Relaxed structures: Fm-3m Ir2P(111) on R-3c Ti2O3(0001)

7 cells of Ir2P(111) on 4 of Ti2O3(0001), with [12-3] along [1-210]; the film is strained by −1.6% and −1.6% in the plane and +2.5% along its normal. The learned potential PET-MAD placed the film on the substrate, for up to three pairs of terminations. DFT then relaxed up to 6 Å on each side of the interface, with the rest of the substrate held and the rest of the film rigid, and the same atoms of each slab alone.

The interface (56 Ir, 72 O, 28 P and 48 Ti atoms), relaxed in r2SCAN+rVV10:
204
Lattice="10.1801 0 0 -5.09 8.8162 0 0 0 40.32" pbc="T T F"
Ti 2.548 1.467 7.167
Ti 7.638 1.467 7.167
Ti 0.003 5.875 7.167
Ti 5.093 5.875 7.167
O -0.802 1.516 7.666
O 4.287 1.516 7.666
O 1.632 2.947 7.658
O 6.723 2.947 7.658
O -0.827 4.346 7.661
O 4.263 4.346 7.661
O -3.348 5.924 7.666
O 1.743 5.924 7.666
O -0.913 7.355 7.658
O 4.178 7.355 7.658
O -3.372 8.754 7.661
O 1.718 8.754 7.661
Ti 2.546 4.401 8.703
Ti 7.636 4.401 8.703
Ti 0.001 8.809 8.703
Ti 5.091 8.809 8.703
Ti 0.002 2.942 8.844
Ti 5.091 2.942 8.844
Ti -2.544 7.35 8.844
Ti 2.547 7.35 8.844
O 0.798 1.437 9.935
O 5.888 1.437 9.935
O -1.696 2.998 9.94
O 3.394 2.998 9.94
O 0.9 4.373 9.943
O 5.99 4.373 9.943
O -1.747 5.846 9.935
O 3.343 5.846 9.935
O -4.241 7.406 9.94
O 0.849 7.406 9.94
O -1.645 8.782 9.943
O 3.445 8.782 9.943
Ti 2.545 1.466 10.959
Ti 7.635 1.466 10.959
Ti 0 5.875 10.959
Ti 5.09 5.875 10.959
Ti 2.545 4.406 11.229
Ti 7.635 4.406 11.229
Ti 0 8.814 11.229
Ti 5.09 8.814 11.229
O 1.744 0.083 12.247
O 6.834 0.083 12.247
O 4.146 1.469 12.247
O 9.236 1.469 12.247
O 1.744 2.856 12.247
O 6.834 2.856 12.247
O -0.801 4.491 12.247
O 4.289 4.491 12.247
O 1.601 5.878 12.247
O 6.691 5.878 12.247
O -0.801 7.264 12.247
O 4.289 7.264 12.247
Ti 0 2.939 13.239
Ti 5.09 2.939 13.239
Ti -2.545 7.347 13.239
Ti 2.545 7.347 13.239
Ti 2.545 1.469 13.55
Ti 7.635 1.469 13.55
Ti 0 5.878 13.55
Ti 5.09 5.878 13.55
O 0.801 1.552 14.542
O 5.891 1.552 14.542
O -1.601 2.939 14.542
O 3.489 2.939 14.542
O 0.801 4.326 14.542
O 5.891 4.326 14.542
O -1.744 5.96 14.542
O 3.346 5.96 14.542
O -4.146 7.347 14.542
O 0.944 7.347 14.542
O -1.744 8.734 14.542
O 3.346 8.734 14.542
Ti 5.089 0 15.515
Ti 2.545 4.412 15.525
Ti 7.63 4.406 15.525
Ti -5.088 8.814 15.524
Ti 0.001 2.938 15.85
Ti 5.089 2.949 15.851
Ti -2.553 7.338 15.852
Ti 2.557 7.341 15.851
O 1.632 0.047 16.811
O 6.707 0.025 16.814
O 4.258 1.385 16.812
O 9.359 1.374 16.826
O 1.766 3.008 16.825
O 6.86 2.97 16.811
O -0.945 4.43 16.827
O 4.155 4.448 16.81
O 1.686 5.795 16.809
O 6.794 5.779 16.811
O -0.785 7.402 16.814
O 4.323 7.402 16.81
Ti 7.644 1.439 17.888
Ti 2.568 1.491 17.886
Ti -0.031 5.882 17.888
Ti 5.087 5.878 17.958
Ti 7.581 4.41 18.131
Ti 2.575 4.45 18.13
Ti -0.001 8.815 18.099
Ti 5.112 8.768 18.13
O 8.478 0.025 19.002
O 3.364 0.071 19.043
O 0.926 1.437 19.024
O 6.014 1.457 19.041
O 3.375 2.919 19.003
O 8.419 2.883 19.022
O 5.865 4.438 19.004
O 0.834 4.488 19.02
O -1.67 5.869 19.002
O 3.454 5.926 18.996
O 0.801 7.283 19.04
O 5.947 7.267 19.005
Ti 0 2.936 19.685
Ti 5.081 2.811 19.984
Ti -2.428 7.401 19.981
Ti 2.435 7.421 19.989
Ir 7.253 0.346 21.82
Ir 3.693 1.701 21.818
Ir 6.471 4.19 21.788
Ir 2.931 5.527 21.79
Ir -0.789 6.766 21.817
Ir -4.335 7.907 21.782
Ir -0.006 2.938 21.957
P 9.418 0.807 22.573
P 5.8 2.116 22.59
P 2.214 3.355 22.577
P -1.478 4.66 22.57
P 5.08 5.87 22.6
P 1.467 7.137 22.597
P -2.201 8.379 22.589
Ir 5.081 0.001 23.409
Ir 1.458 1.196 23.353
Ir 7.937 2.535 23.356
Ir 4.348 3.777 23.415
Ir 0.751 5.081 23.357
Ir -2.913 6.297 23.417
Ir 3.63 7.564 23.421
Ir 9.439 0.856 24.983
Ir 5.814 2.084 25.031
Ir 2.154 3.335 24.979
Ir -1.446 4.611 24.986
Ir 5.083 5.872 24.998
Ir 1.433 7.136 25.034
Ir -2.182 8.406 25.036
P 1.441 1.257 25.86
P 7.996 2.518 25.857
P 4.356 3.77 25.863
P 0.721 5.029 25.855
P -2.915 6.3 25.868
P 3.623 7.549 25.867
P -0.005 8.814 25.883
Ir 7.277 0.417 26.68
Ir 3.622 1.69 26.68
Ir -0.01 2.937 26.67
Ir 6.544 4.198 26.664
Ir 2.897 5.441 26.663
Ir -0.742 6.707 26.68
Ir -4.384 7.982 26.662
Ir 5.078 0.001 28.306
Ir 1.442 1.261 28.306
Ir 7.987 2.52 28.306
Ir 4.351 3.78 28.306
Ir 0.715 5.039 28.306
Ir -2.921 6.299 28.306
Ir 3.624 7.558 28.306
P 7.26 0.42 29.125
P 3.624 1.679 29.125
P -0.012 2.939 29.125
P 6.532 4.198 29.125
P 2.897 5.458 29.125
P -0.739 6.717 29.125
P -4.375 7.977 29.125
Ir 9.442 0.842 29.965
Ir 5.806 2.101 29.965
Ir 2.17 3.361 29.965
Ir -1.465 4.62 29.965
Ir 5.079 5.88 29.965
Ir 1.443 7.139 29.965
Ir -2.192 8.399 29.965
Ir 7.262 0.422 31.535
Ir 3.626 1.681 31.535
Ir -0.009 2.941 31.535
Ir 6.535 4.2 31.535
Ir 2.899 5.459 31.535
Ir -0.737 6.719 31.535
Ir -4.372 7.978 31.535
P 9.443 0.842 32.46
P 5.808 2.101 32.46
P 2.172 3.361 32.46
P -1.464 4.62 32.46
P 5.081 5.88 32.46
P 1.445 7.139 32.46
P -2.191 8.398 32.46
Ir 5.08 0.003 33.159
Ir 1.444 1.263 33.159
Ir 7.989 2.522 33.159
Ir 4.353 3.782 33.159
Ir 0.717 5.041 33.159
Ir -2.918 6.301 33.159
Ir 3.626 7.56 33.159

The strained slab of Fm-3m Ir2P(111) alone (56 Ir and 28 P atoms), relaxed in r2SCAN+rVV10:
84
Lattice="10.1801 0 0 -5.09 8.8162 0 0 0 25.6" pbc="T T F"
Ir 7.263 0.414 7.14
Ir 3.627 1.673 7.14
Ir -0.009 2.933 7.14
Ir 6.535 4.192 7.14
Ir 2.9 5.452 7.14
Ir -0.736 6.711 7.14
Ir -4.372 7.971 7.14
P 9.441 0.834 7.888
P 5.806 2.093 7.888
P 2.17 3.353 7.888
P -1.466 4.612 7.888
P 5.078 5.872 7.888
P 1.443 7.131 7.888
P -2.193 8.391 7.888
Ir 1.443 1.255 8.716
Ir 7.988 2.514 8.716
Ir 4.352 3.774 8.716
Ir 0.716 5.033 8.716
Ir -2.919 6.293 8.716
Ir 3.625 7.552 8.716
Ir -0.011 8.812 8.716
Ir 9.439 0.833 10.316
Ir 5.803 2.093 10.316
Ir 2.168 3.352 10.316
Ir -1.468 4.612 10.316
Ir 5.076 5.871 10.316
Ir 1.44 7.131 10.316
Ir -2.195 8.39 10.316
P 1.445 1.253 11.171
P 7.989 2.513 11.171
P 4.354 3.772 11.171
P 0.718 5.032 11.171
P -2.918 6.291 11.171
P 3.627 7.55 11.171
P -0.009 8.81 11.171
Ir 7.259 0.413 11.973
Ir 3.624 1.673 11.973
Ir -0.012 2.932 11.973
Ir 6.532 4.192 11.973
Ir 2.896 5.451 11.973
Ir -0.739 6.711 11.973
Ir -4.375 7.97 11.973
Ir 5.076 0.002 13.61
Ir 1.44 1.261 13.61
Ir 7.985 2.521 13.61
Ir 4.349 3.78 13.61
Ir 0.713 5.04 13.61
Ir -2.923 6.299 13.61
Ir 3.622 7.559 13.61
P 7.258 0.42 14.428
P 3.622 1.68 14.428
P -0.014 2.939 14.428
P 6.531 4.199 14.428
P 2.895 5.458 14.428
P -0.741 6.718 14.428
P -4.377 7.977 14.428
Ir 9.44 0.842 15.269
Ir 5.804 2.102 15.269
Ir 2.168 3.361 15.269
Ir -1.467 4.621 15.269
Ir 5.077 5.88 15.269
Ir 1.441 7.139 15.269
Ir -2.195 8.399 15.269
Ir 7.26 0.422 16.839
Ir 3.624 1.681 16.839
Ir -0.011 2.941 16.839
Ir 6.533 4.2 16.839
Ir 2.897 5.46 16.839
Ir -0.739 6.719 16.839
Ir -4.374 7.979 16.839
P 9.441 0.842 17.764
P 5.806 2.102 17.764
P 2.17 3.361 17.764
P -1.466 4.62 17.764
P 5.079 5.88 17.764
P 1.443 7.139 17.764
P -2.193 8.399 17.764
Ir 5.078 0.004 18.463
Ir 1.443 1.263 18.463
Ir 7.987 2.523 18.463
Ir 4.351 3.782 18.463
Ir 0.715 5.042 18.463
Ir -2.92 6.301 18.463
Ir 3.624 7.561 18.463
